Relaxed structures from a DFT study of an O vacancy near the interface of HfO2/SiO2 on Si(001)

They can include metastable forms and reference structures, such as a clean host or a free molecule. Learned potentials proposed many of the starting structures, and made any amorphous part.

A periodic cell (H4Hf33O129Si122), relaxed in r2SCAN:
288
Lattice="10.8885 0 0 0 10.8885 0 1.0762 -0.3654 37.9438" pbc="T T T"
O 2.884 2.721 0.185
O 8.32 8.109 0.182
Si 9.468 9.259 0.248
Si 4.037 3.873 0.274
Si 1.611 1.733 0.407
Si 2.003 7.046 0.359
Si 4.107 9.378 0.395
Si 7.52 1.799 0.544
Si 7.206 6.964 0.484
Si 9.191 3.578 0.579
Si 0.247 8.145 1.531
Si 2.836 0.042 1.597
Si 5.69 2.792 1.628
Si 8.489 0.019 1.692
Si 3.031 5.471 1.712
Si 5.637 8.191 1.725
Si 0.103 2.758 1.831
Si 8.32 5.381 1.781
Si 4.282 1.382 2.95
Si 9.792 6.792 2.985
Si 1.537 9.528 2.986
Si 7.039 9.573 3.027
Si 6.938 4.103 3.145
Si 1.564 4.154 3.052
Si 4.348 6.807 3.118
Si 9.787 1.292 3.177
Si 5.636 0.03 4.365
Si 2.935 2.736 4.356
Si 8.356 2.704 4.428
Si 0.221 5.486 4.427
Si 2.918 8.19 4.377
Si 8.408 8.166 4.353
Si 5.652 5.466 4.519
Si 0.262 10.836 4.478
Si 4.292 9.546 5.75
Si 1.613 1.372 5.773
Si 6.986 1.361 5.77
Si 4.256 4.08 5.786
Si 9.739 4.09 5.764
Si 1.574 6.843 5.771
Si 7.063 6.837 5.792
Si 9.74 9.497 5.782
Si 2.956 0.018 7.148
Si 8.367 -0.005 7.103
Si 0.22 2.727 7.121
Si 5.641 2.729 7.126
Si 2.916 5.47 7.123
Si 5.667 8.192 7.126
Si 8.398 5.449 7.152
Si 0.21 8.158 7.152
Si 4.319 1.38 8.515
Si 9.722 1.36 8.467
Si 1.567 4.114 8.483
Si 7.003 4.082 8.488
Si 4.299 6.809 8.482
Si 9.748 6.807 8.528
Si 1.574 9.528 8.489
Si 7.032 9.546 8.496
Si 11.061 -0.022 9.823
Si 8.351 2.706 9.844
Si 2.959 2.784 9.831
Si 2.954 8.179 9.849
Si 5.697 0.024 9.861
Si 5.653 5.446 9.855
Si 11.102 5.442 9.878
Si 8.371 8.176 9.872
Si 1.566 1.379 11.069
Si 9.687 4.083 11.191
Si 1.588 6.82 11.213
Si 6.993 6.815 11.22
Si 4.356 9.536 11.193
Si 7.03 1.358 11.282
Si 4.321 4.105 11.269
Si 9.71 9.536 11.263
Si 2.97 0.085 12.401
Si 11.064 2.655 12.43
Si 2.967 5.514 12.603
Si 8.342 5.459 12.575
Si 5.682 8.182 12.629
Si 11.113 8.172 12.578
Si 8.332 -0.039 12.694
Si 5.681 2.728 12.656
Si 1.531 4.04 13.71
Si 1.671 9.607 13.748
Si 4.282 1.312 13.932
Si 9.788 1.324 13.927
Si 9.736 6.814 13.934
Si 7.015 4.119 14.032
Si 4.255 6.919 14.046
Si 7.003 9.482 14.155
Si 2.625 2.517 15.067
Si 10.941 5.181 15.075
Si 0.56 0.184 15.167
Si 8.732 2.965 15.192
Si 3.28 8.773 15.225
Si 5.096 10.4 15.244
Si 5.849 5.766 15.313
Si 8.242 7.846 15.462
O 1.57 1.39 15.614
O 9.848 4.081 15.683
O 7.061 6.764 15.769
H 0.845 5.808 16.157
O 3.053 3.338 16.404
O 8.182 2.184 16.52
H 5.371 -0.055 16.645
O 11.198 10.247 16.567
O 5.102 5.418 16.72
O 2.489 8.651 16.692
O 8.91 8.105 16.95
Si 1.283 9.362 17.54
O 6.476 3.563 17.876
Si 7.855 2.725 18.011
Si 2.587 3.388 17.954
O 10.025 5.918 17.984
O 1.063 3.983 18.078
Si 5.309 4.656 18.121
Si 9.783 7.509 18.193
O 11.223 8.247 18.229
O 9.22 3.478 18.506
O 2.676 1.901 18.56
O 3.824 4.214 18.636
Si 10.496 4.503 18.645
O 1.962 10.264 18.699
O 7.431 1.52 18.976
O 5.943 5.579 19.291
Si 2.065 0.77 19.522
O 9.001 7.749 19.624
O 0.564 1.293 19.887
O 6.66 10.084 19.985
O 10.721 4.761 20.215
Si 7.526 0.558 20.257
O 9.124 0.273 20.432
Si 6.383 5.199 20.806
O 2.93 0.597 20.872
Si 10.386 1.048 21.05
O 7.827 4.543 21.079
Si 9.194 8.004 21.219
Hf 5.992 8.813 21.316
O 5.279 4.167 21.436
O 6.378 6.674 21.505
O 10.364 8.967 21.58
O 7.075 1.22 21.651
O 3.248 5.771 21.66
Hf 9.716 4.48 21.824
O 10.028 2.432 21.895
O 4.138 8.244 21.875
O 7.854 8.584 22.05
O 9.319 6.594 22.074
O 2.845 3.155 22.166
Si 3.883 4.378 22.189
O 1.541 7.706 22.153
O 11.039 0.294 22.332
Si 3.007 7.198 22.368
O 5.382 10.292 22.578
Hf 3.144 1.046 22.785
O 11.289 4.828 23.143
Hf 0.686 9.246 23.122
Hf 7.579 6.652 23.328
O 2.578 9.968 23.286
Hf 6.572 0.86 23.537
O 4.896 1.97 23.583
O 1.586 1.825 23.732
O 3.834 4.614 23.847
O 6.466 5.024 23.812
O 8.856 4.879 23.946
Hf 10.43 1.551 23.952
O 8.404 1.994 24.003
O 3.342 7.222 24.044
O 5.874 7.632 24.031
Hf 4.43 9.209 24.128
Hf 1.841 3.84 24.17
Hf 10.426 6.045 24.731
O 11.458 7.842 24.661
O 10.629 10.613 24.728
O 8.727 7.466 24.784
O 6.216 10.157 24.892
Hf 7.498 3.62 25.004
Hf 5.035 5.938 24.976
O 3.712 0.345 25.058
O 10.992 3.086 25.253
O 6.576 1.683 25.544
O 1.375 5.492 25.465
Hf 4.536 2.21 25.718
O 2.711 3.021 25.896
O 5.584 4.024 25.918
Hf 2.152 7.327 26.01
O 3.711 8.783 26.032
O 6.694 6.286 26.314
O 3.757 6.032 26.504
O 8.6 9.778 26.521
O 9.785 6.006 26.605
Hf 6.815 -0.236 26.756
O 1.451 0.786 26.842
Hf 8.294 7.596 26.78
Hf 10.518 10.433 26.784
O 7.991 3.769 26.896
O 1.276 9.129 26.872
Hf 3.014 10.483 26.909
O 9.918 1.465 27.025
Hf 0.929 2.725 27.149
O 4.688 0.899 27.349
O 6.492 8.825 27.556
Hf 6.503 4.926 27.878
O 9.966 7.949 28.024
O 1.946 6.915 28.072
O 7.26 1.145 28.184
O 10.38 3.924 28.2
O 2.225 3.805 28.313
Hf 8.869 2.505 28.372
O 4.897 3.676 28.43
Hf 3.373 5.478 28.489
O 8.012 6.183 28.54
Hf 9.944 5.862 28.75
O 5.218 6.397 28.843
O 2.763 9.738 28.877
O 10.607 10.342 28.865
Hf 0.823 8.519 28.978
Hf 5.589 1.896 29.188
O 0.905 1.87 29.334
O 7.29 3.484 29.392
Hf 5.762 8.332 29.385
O 5.413 10.495 29.652
O 3.718 1.519 29.876
O 11.066 6.932 30.111
Hf 2.336 2.969 30.186
O 9.264 1.891 30.267
O 2.925 5.104 30.382
O 7.373 8.198 30.369
Hf 3.619 10.379 30.522
Hf 10.88 0.494 30.581
O 9.513 4.682 30.74
O 4.405 8.484 30.892
O 0.879 9.363 30.884
O 5.83 2.545 31.218
Hf 7.913 3.253 31.388
O 1.922 0.854 31.591
O 1.032 3.704 31.623
Si 7.697 8.403 31.938
Si 10.556 4.51 31.954
O 3.447 3.342 32.072
O 7.056 4.917 32.099
Hf 11.148 7.867 32.138
O 2.381 7.203 32.247
O 9.157 7.838 32.203
O 9.857 0.111 32.273
O 7.447 9.952 32.302
Hf 2.494 5.177 32.448
Si 4.798 2.58 32.481
O 7.769 1.711 32.613
O 11.225 5.812 32.629
O 3.158 9.82 32.704
O 4.282 1.055 32.76
O 6.487 7.591 32.757
Si 8.381 0.256 32.914
O 4.71 5.94 32.935
Si 2.747 0.476 32.964
Hf 4.036 7.948 32.952
O 9.751 3.587 33.055
Si 6.358 5.941 33.1
O 5.299 3.267 33.868
O 11.182 8.722 33.925
O 2.049 0.891 34.315
O 2.455 5.166 34.42
O 8.226 0.075 34.535
O 7.162 5.842 34.515
Si 9.997 3.438 34.72
O 3.402 7.601 34.809
O 11.536 2.918 35.05
O 8.801 2.502 35.247
O 9.244 7.462 35.24
O 9.623 4.911 35.267
Si 2.102 2.103 35.422
Si 4.973 2.72 35.396
Si 2.433 6.432 35.431
Si 10.745 8.125 35.352
O 6.177 1.581 35.533
Si 8.472 6.053 35.468
Si 7.792 1.256 35.551
O 11.808 6.953 35.695
O 5.32 3.8 36.589
O 10.815 9.204 36.596
O 1.96 1.34 36.86
O 2.847 5.879 36.904
O 8.147 0.784 37.048
O 7.857 5.981 36.972
H 5.833 9.585 37.129
H 10.758 3.639 37.196
O 4.099 7.879 37.859

A periodic cell (H4Hf33O129Si122), relaxed in r2SCAN:
288
Lattice="10.8885 0 0 0 10.8885 0 1.0762 -0.3654 37.9438" pbc="T T T"
O 8.316 8.098 0.189
Si 2.173 1.778 0.257
Si 3.799 3.611 0.311
Si 9.464 9.251 0.261
Si 2.002 6.988 0.368
Si 4.248 9.219 0.388
Si 7.465 1.791 0.545
Si 7.245 6.912 0.491
Si 9.156 3.544 0.595
O 0.974 1.763 1.341
Si 0.258 8.143 1.531
Si 3.081 10.865 1.523
Si 5.619 2.771 1.639
Si 8.439 0.011 1.709
Si 2.934 5.342 1.721
Si 8.332 5.352 1.81
Si 5.676 8.058 1.778
Si 10.813 2.806 2.049
Si 1.56 9.595 2.902
Si 4.295 1.359 3.006
Si 9.782 6.804 3.003
Si 7.008 9.544 3.047
Si 6.871 4.115 3.142
Si 4.276 6.729 3.112
Si 1.463 4.179 3.16
Si 9.612 1.294 3.302
Si 2.873 8.197 4.337
Si 0.239 -0.041 4.449
Si 5.622 0.003 4.412
Si 2.88 2.714 4.375
Si 8.387 8.163 4.373
Si 8.223 2.728 4.509
Si 0.157 5.528 4.511
Si 5.598 5.455 4.544
Si 1.564 1.361 5.792
Si 6.919 1.35 5.844
Si 4.212 4.055 5.804
Si 9.672 4.096 5.803
Si 7.024 6.832 5.802
Si 1.548 6.878 5.799
Si 4.247 9.521 5.755
Si 9.736 9.496 5.781
Si 8.355 -0.01 7.117
Si 11.065 2.727 7.135
Si 2.885 5.473 7.13
Si 5.632 8.185 7.139
Si 2.914 0.004 7.158
Si 5.574 2.719 7.178
Si 8.344 5.453 7.187
Si 11.067 8.17 7.184
Si 4.26 1.365 8.547
Si 9.691 1.36 8.489
Si 1.528 4.12 8.49
Si 6.955 4.079 8.517
Si 4.268 6.803 8.498
Si 9.71 6.811 8.548
Si 1.54 9.532 8.519
Si 7.004 9.545 8.503
Si 11.03 -0.015 9.848
Si 2.912 2.786 9.849
Si 5.667 0.021 9.874
Si 8.316 2.706 9.861
Si 5.615 5.446 9.88
Si 11.067 5.444 9.892
Si 2.925 8.177 9.865
Si 8.337 8.18 9.89
Si 1.53 1.385 11.095
Si 9.655 4.083 11.204
Si 1.557 6.821 11.227
Si 6.962 6.817 11.237
Si 4.33 9.532 11.207
Si 6.998 1.357 11.297
Si 4.283 4.103 11.285
Si 9.677 9.539 11.28
Si 2.945 0.087 12.412
Si 11.031 2.66 12.45
Si 2.937 5.517 12.617
Si 8.315 5.462 12.586
Si 5.656 8.184 12.646
Si 11.086 8.178 12.59
Si 8.303 -0.035 12.711
Si 5.651 2.73 12.668
Si 1.504 4.043 13.725
Si 1.646 9.611 13.761
Si 4.257 1.31 13.943
Si 9.762 1.326 13.944
Si 9.711 6.817 13.942
Si 6.989 4.121 14.04
Si 4.23 6.919 14.059
Si 6.978 9.485 14.171
Si 2.605 2.521 15.076
Si 10.917 5.188 15.086
Si 0.539 0.191 15.182
Si 8.708 2.972 15.199
Si 3.259 8.774 15.233
Si 5.83 5.769 15.321
Si 5.071 10.402 15.258
Si 8.221 7.849 15.471
O 1.547 1.399 15.631
O 9.822 4.09 15.694
O 7.041 6.767 15.78
H 0.822 5.818 16.165
O 3.052 3.344 16.405
O 8.162 2.192 16.528
O 11.183 10.253 16.584
H 5.341 -0.053 16.659
O 5.088 5.419 16.73
O 2.472 8.65 16.701
O 8.897 8.104 16.956
Si 1.271 9.365 17.55
O 6.472 3.574 17.9
Si 7.85 2.733 18.02
Si 2.587 3.391 17.955
O 10.017 5.919 17.987
O 1.061 3.981 18.074
Si 5.302 4.665 18.133
Si 9.774 7.51 18.196
O 11.212 8.249 18.238
O 9.221 3.478 18.513
O 2.684 1.9 18.552
O 3.818 4.218 18.648
Si 10.497 4.504 18.643
O 1.956 10.264 18.708
O 7.431 1.523 18.979
O 5.938 5.599 19.296
Si 2.075 0.774 19.52
O 8.994 7.75 19.629
O 0.58 1.309 19.889
O 6.679 10.084 19.983
O 10.735 4.766 20.212
Si 7.542 0.559 20.255
O 9.142 0.28 20.421
Si 6.401 5.21 20.801
O 2.946 0.602 20.866
Si 10.399 1.056 21.047
O 7.846 4.553 21.065
Si 9.209 8.011 21.219
Hf 6.014 8.816 21.315
O 5.304 4.172 21.433
O 6.403 6.682 21.506
O 10.386 8.97 21.567
O 7.098 1.221 21.651
O 3.27 5.776 21.653
Hf 9.731 4.486 21.82
O 10.042 2.439 21.894
O 4.159 8.25 21.867
O 9.34 6.601 22.075
O 1.562 7.71 22.145
O 7.875 8.594 22.057
O 2.869 3.161 22.16
Si 3.906 4.384 22.182
O 11.047 0.297 22.328
Si 3.028 7.203 22.359
O 5.399 10.3 22.574
Hf 3.169 1.05 22.777
O 11.311 4.834 23.133
Hf 0.706 9.252 23.112
Hf 7.603 6.661 23.328
O 2.597 9.974 23.279
Hf 6.596 0.862 23.535
O 4.922 1.977 23.577
O 1.608 1.827 23.72
O 3.858 4.621 23.839
O 6.49 5.03 23.802
Hf 10.453 1.555 23.949
O 8.88 4.885 23.943
O 8.428 1.997 23.999
O 3.364 7.229 24.036
O 5.896 7.639 24.025
Hf 4.451 9.214 24.121
Hf 1.864 3.844 24.157
Hf 10.453 6.052 24.722
O 11.483 7.849 24.653
O 10.658 10.617 24.724
O 8.756 7.475 24.779
O 6.242 10.159 24.887
O 3.739 0.348 25.049
Hf 7.522 3.625 24.993
Hf 5.06 5.943 24.966
O 11.021 3.094 25.244
O 6.6 1.687 25.538
O 1.403 5.498 25.453
Hf 4.563 2.217 25.707
O 2.737 3.027 25.884
O 5.61 4.03 25.91
Hf 2.176 7.335 25.999
O 3.738 8.788 26.026
O 6.726 6.291 26.302
O 3.783 6.042 26.492
O 8.629 9.788 26.514
O 9.82 6.016 26.599
Hf 6.842 -0.233 26.749
O 1.482 0.793 26.836
Hf 8.325 7.605 26.773
Hf 10.548 10.438 26.778
O 8.024 3.776 26.882
O 1.306 9.137 26.864
Hf 3.044 10.489 26.9
O 9.952 1.472 27.013
Hf 0.962 2.733 27.137
O 4.717 0.905 27.338
O 6.528 8.825 27.549
Hf 6.539 4.935 27.867
O 9.998 7.961 28.017
O 1.97 6.921 28.061
O 7.295 1.153 28.172
O 10.415 3.933 28.191
O 2.262 3.814 28.299
Hf 8.905 2.514 28.357
O 4.932 3.684 28.422
Hf 3.405 5.49 28.473
O 8.048 6.191 28.53
Hf 9.98 5.873 28.741
O 5.251 6.403 28.829
O 2.797 9.74 28.867
O 10.643 10.351 28.861
Hf 0.856 8.528 28.972
Hf 5.625 1.904 29.169
O 0.947 1.88 29.326
O 7.334 3.499 29.376
Hf 5.798 8.334 29.378
O 5.448 10.495 29.634
O 3.759 1.525 29.867
O 11.098 6.947 30.105
Hf 2.379 2.981 30.17
O 9.303 1.902 30.253
O 2.957 5.126 30.365
O 7.405 8.193 30.367
Hf 3.657 10.381 30.508
Hf 10.923 0.505 30.572
O 9.559 4.688 30.739
O 4.445 8.49 30.887
O 0.924 9.375 30.88
O 5.88 2.556 31.19
Hf 7.959 3.268 31.369
O 1.971 0.864 31.582
O 1.082 3.719 31.611
Si 7.736 8.415 31.933
O 3.496 3.366 32.044
Si 10.605 4.52 31.951
O 7.104 4.939 32.075
Hf 11.187 7.885 32.138
O 2.423 7.227 32.249
O 9.198 7.855 32.196
O 9.898 0.123 32.261
O 7.487 9.969 32.277
Si 4.85 2.609 32.449
Hf 2.54 5.201 32.427
O 7.816 1.73 32.603
O 11.271 5.828 32.617
O 3.222 9.841 32.7
O 4.335 1.088 32.755
O 6.536 7.605 32.768
Si 8.42 0.269 32.898
O 4.756 5.957 32.918
Si 2.804 0.495 32.952
Hf 4.085 7.962 32.955
O 9.819 3.593 33.059
Si 6.405 5.949 33.091
O 5.371 3.327 33.816
O 11.202 8.74 33.927
O 2.106 0.912 34.305
O 2.502 5.177 34.402
O 8.259 0.079 34.517
O 7.207 5.824 34.508
Si 10.083 3.439 34.721
O 3.448 7.604 34.811
O 11.642 2.957 35.045
O 8.906 2.474 35.246
O 9.275 7.452 35.237
Si 2.268 2.198 35.318
Si 4.975 2.718 35.302
O 9.675 4.903 35.273
Si 2.468 6.438 35.421
Si 10.769 8.131 35.352
Si 7.833 1.271 35.523
O 6.222 1.626 35.455
Si 8.514 6.038 35.469
O 11.845 6.967 35.676
O 5.117 3.654 36.635
O 10.819 9.198 36.607
O 2.357 1.568 36.809
O 2.853 5.86 36.891
O 8.113 0.794 37.033
O 7.895 5.951 36.969
H 5.972 9.357 37.09
H 10.797 3.601 37.239
O 4.141 7.796 37.909

A periodic cell (H4Hf33O129Si122), relaxed in r2SCAN:
288
Lattice="10.8885 0 0 0 10.8885 0 1.0762 -0.3654 37.9438" pbc="T T T"
Si 1.659 1.777 0.219
Si 4.183 3.764 0.19
O 8.337 8.084 0.229
Si 9.523 9.197 0.279
Si 2.067 7.029 0.36
Si 4.155 9.373 0.407
Si 7.173 6.998 0.542
Si 7.691 1.808 0.579
Si 9.304 3.627 0.579
Si 2.865 0.091 1.517
Si 5.768 2.708 1.616
Si 3.155 5.418 1.627
Si 0.318 8.118 1.554
Si 8.601 -0.003 1.714
Si 0.24 2.775 1.777
Si 8.342 5.385 1.767
Si 5.667 8.234 1.798
Si 4.332 1.341 2.936
Si 1.67 4.157 3.02
Si 9.834 6.777 2.983
Si 1.607 9.552 2.954
Si 9.911 1.311 3.145
Si 6.989 4.076 3.125
Si 4.394 6.776 3.109
Si 7.114 9.592 3.056
Si 3.011 2.729 4.341
Si 5.693 0.027 4.377
Si 8.436 2.693 4.397
Si 0.294 5.474 4.399
Si 2.967 8.182 4.35
Si 8.473 8.162 4.36
Si 5.712 5.447 4.508
Si 0.34 10.838 4.47
Si 9.811 4.08 5.743
Si 4.349 9.524 5.739
Si 1.686 1.369 5.766
Si 7.055 1.368 5.757
Si 4.318 4.071 5.782
Si 1.622 6.846 5.755
Si 7.122 6.823 5.782
Si 9.806 9.502 5.774
Si 3.02 0.006 7.139
Si 8.424 -0.007 7.094
Si 0.282 2.717 7.11
Si 5.707 2.728 7.121
Si 8.464 5.439 7.136
Si 2.968 5.468 7.107
Si 0.266 8.157 7.146
Si 5.723 8.176 7.119
Si 4.38 1.372 8.504
Si 9.778 1.355 8.46
Si 1.621 4.111 8.472
Si 7.064 4.081 8.482
Si 4.35 6.801 8.476
Si 9.802 6.803 8.519
Si 1.631 9.524 8.484
Si 7.086 9.539 8.485
Si 11.113 -0.028 9.818
Si 8.405 2.701 9.839
Si 3.013 2.777 9.818
Si 5.705 5.439 9.848
Si 3.006 8.173 9.845
Si 5.751 0.016 9.855
Si 11.154 5.437 9.869
Si 8.422 8.169 9.864
Si 1.616 1.377 11.063
Si 9.736 4.082 11.186
Si 1.636 6.814 11.208
Si 7.04 6.813 11.215
Si 4.405 9.533 11.188
Si 7.08 1.352 11.276
Si 4.37 4.098 11.261
Si 9.758 9.529 11.257
Si 3.017 0.082 12.399
Si 11.109 2.651 12.425
Si 3.013 5.506 12.597
Si 8.388 5.457 12.571
Si 5.726 8.177 12.625
Si 11.158 8.164 12.574
Si 8.378 -0.047 12.689
Si 5.726 2.72 12.651
Si 1.571 4.037 13.708
Si 1.713 9.602 13.741
Si 4.324 1.311 13.935
Si 9.827 1.323 13.922
Si 9.777 6.811 13.936
Si 7.056 4.117 14.025
Si 4.294 6.917 14.043
Si 7.043 9.478 14.151
Si 2.659 2.513 15.068
Si 10.979 5.175 15.077
Si 0.595 0.177 15.158
Si 8.766 2.963 15.19
Si 3.315 8.77 15.227
Si 5.135 10.395 15.243
Si 5.885 5.761 15.309
Si 8.275 7.843 15.46
O 1.61 1.377 15.61
O 9.887 4.074 15.684
O 7.097 6.757 15.769
H 0.88 5.798 16.163
O 3.063 3.336 16.411
O 8.202 2.188 16.516
H 5.415 -0.063 16.644
O 11.225 10.238 16.556
O 5.133 5.408 16.715
O 2.519 8.651 16.693
O 8.934 8.108 16.952
Si 1.306 9.358 17.536
O 6.479 3.545 17.886
Si 7.867 2.718 18.009
Si 2.594 3.39 17.959
O 10.04 5.921 17.988
O 1.072 3.986 18.091
Si 5.321 4.648 18.119
Si 9.803 7.512 18.197
O 11.246 8.246 18.23
O 9.224 3.482 18.509
O 2.678 1.906 18.573
O 3.832 4.218 18.635
Si 10.502 4.505 18.652
O 1.975 10.267 18.698
O 7.456 1.504 18.969
O 5.95 5.57 19.295
Si 2.063 0.77 19.526
O 9.017 7.752 19.628
O 11.444 1.284 19.883
O 6.651 10.085 19.99
O 10.712 4.76 20.226
Si 7.523 0.557 20.262
O 9.118 0.265 20.458
Si 6.365 5.196 20.817
O 2.92 0.598 20.88
Si 10.385 1.046 21.057
O 7.809 4.542 21.102
Si 9.184 8.004 21.226
Hf 5.974 8.816 21.319
O 5.258 4.168 21.449
O 6.353 6.672 21.513
O 7.059 1.229 21.648
O 10.343 8.973 21.604
O 3.231 5.772 21.678
Hf 9.701 4.481 21.832
O 10.02 2.431 21.9
O 4.123 8.247 21.895
O 7.836 8.579 22.047
O 9.305 6.595 22.084
O 2.82 3.159 22.176
Si 3.862 4.377 22.205
O 1.526 7.709 22.166
O 11.051 0.302 22.337
Si 2.991 7.199 22.384
O 5.373 10.293 22.581
Hf 3.12 1.051 22.793
Hf 0.673 9.251 23.135
O 11.267 4.831 23.157
Hf 7.556 6.652 23.333
O 2.566 9.972 23.3
Hf 6.553 0.871 23.535
O 4.874 1.975 23.583
O 1.57 1.831 23.754
O 6.442 5.03 23.838
O 3.813 4.61 23.865
Hf 10.411 1.561 23.955
O 8.384 2.003 24.009
O 8.833 4.882 23.954
O 5.854 7.633 24.043
O 3.321 7.219 24.061
Hf 4.419 9.213 24.137
Hf 1.816 3.845 24.19
Hf 10.398 6.055 24.739
O 11.435 7.848 24.674
O 10.596 10.618 24.728
O 8.692 7.469 24.794
O 6.202 10.168 24.892
Hf 7.477 3.626 25.021
Hf 5.008 5.944 24.999
O 3.701 0.354 25.069
O 10.966 3.083 25.266
O 6.552 1.695 25.549
O 1.343 5.497 25.482
Hf 4.51 2.223 25.721
O 2.686 3.031 25.919
O 5.559 4.032 25.942
Hf 2.134 7.327 26.024
O 3.69 8.788 26.038
O 6.647 6.314 26.346
O 3.728 6.023 26.53
O 8.57 9.774 26.536
O 9.741 6.012 26.608
Hf 6.799 -0.217 26.757
O 1.42 0.785 26.841
Hf 8.264 7.602 26.794
Hf 10.495 10.431 26.778
O 7.953 3.788 26.918
O 1.26 9.132 26.876
Hf 2.994 10.493 26.914
O 9.879 1.457 27.045
Hf 0.909 2.728 27.173
O 4.65 0.931 27.366
O 6.419 8.877 27.582
Hf 6.464 4.951 27.904
O 9.949 7.955 28.02
O 1.924 6.917 28.087
O 7.219 1.153 28.205
O 10.351 3.931 28.194
O 2.198 3.802 28.347
Hf 8.833 2.518 28.375
O 4.861 3.719 28.475
Hf 3.347 5.471 28.526
O 7.986 6.195 28.553
Hf 9.917 5.87 28.752
O 5.167 6.437 28.881
O 2.76 9.759 28.88
O 10.597 10.338 28.856
Hf 11.706 8.521 28.973
Hf 5.539 1.893 29.212
O 0.88 1.893 29.318
O 7.246 3.49 29.408
Hf 5.654 8.401 29.402
O 5.335 10.555 29.718
O 3.665 1.566 29.909
O 11.032 6.954 30.115
Hf 2.278 2.989 30.246
O 9.246 1.913 30.272
O 7.287 8.25 30.347
O 2.836 5.084 30.417
Hf 10.877 0.505 30.537
Hf 3.515 10.427 30.581
O 9.469 4.712 30.697
O 0.922 9.378 30.869
O 4.319 8.547 30.952
O 5.811 2.497 31.262
Hf 7.858 3.266 31.384
O 1.886 0.908 31.59
O 0.933 3.683 31.708
Si 7.633 8.403 31.916
Si 10.466 4.551 31.954
O 6.951 4.924 32.118
Hf 11.091 7.893 32.121
O 9.855 0 32.175
O 3.487 3.4 32.166
O 9.094 7.837 32.16
O 2.288 7.208 32.256
O 7.396 9.945 32.339
Si 4.796 2.554 32.543
Hf 2.433 5.175 32.506
O 7.811 1.673 32.602
O 11.136 5.836 32.644
O 6.426 7.603 32.734
Si 8.417 0.212 32.842
O 4.205 1.072 32.837
O 3.03 9.88 32.784
O 4.598 5.985 32.949
Si 2.632 0.561 33.048
O 9.449 3.738 33.002
Hf 3.888 8.006 32.993
Si 6.238 5.979 33.08
O 5.525 3.161 33.898
O 11.108 8.665 33.941
O 1.894 1.105 34.307
O 8.476 0.014 34.48
O 2.373 5.122 34.453
O 6.947 5.886 34.558
Si 9.522 3.496 34.659
O 3.236 7.598 34.829
O 10.777 2.646 35.053
O 8.033 2.688 35.117
O 9.109 7.499 35.242
Si 6.233 2.808 35.291
O 9.276 4.915 35.338
Si 10.663 8.059 35.36
Si 8.243 6.162 35.519
Si 2.314 6.39 35.451
Si 7.89 0.983 35.577
Si 11.579 1.03 35.557
O 6.263 1.202 35.572
O 11.65 6.814 35.672
O 5.862 3.689 36.569
O 10.837 9.085 36.623
O 1.866 1.234 36.814
O 2.798 5.896 36.916
O 8.451 0.787 37.026
O 7.666 6.145 37.029
H 5.933 9.533 37.144
H 10.818 3.684 37.178
O 4.02 2.39 37.813
O 4.175 7.851 37.855
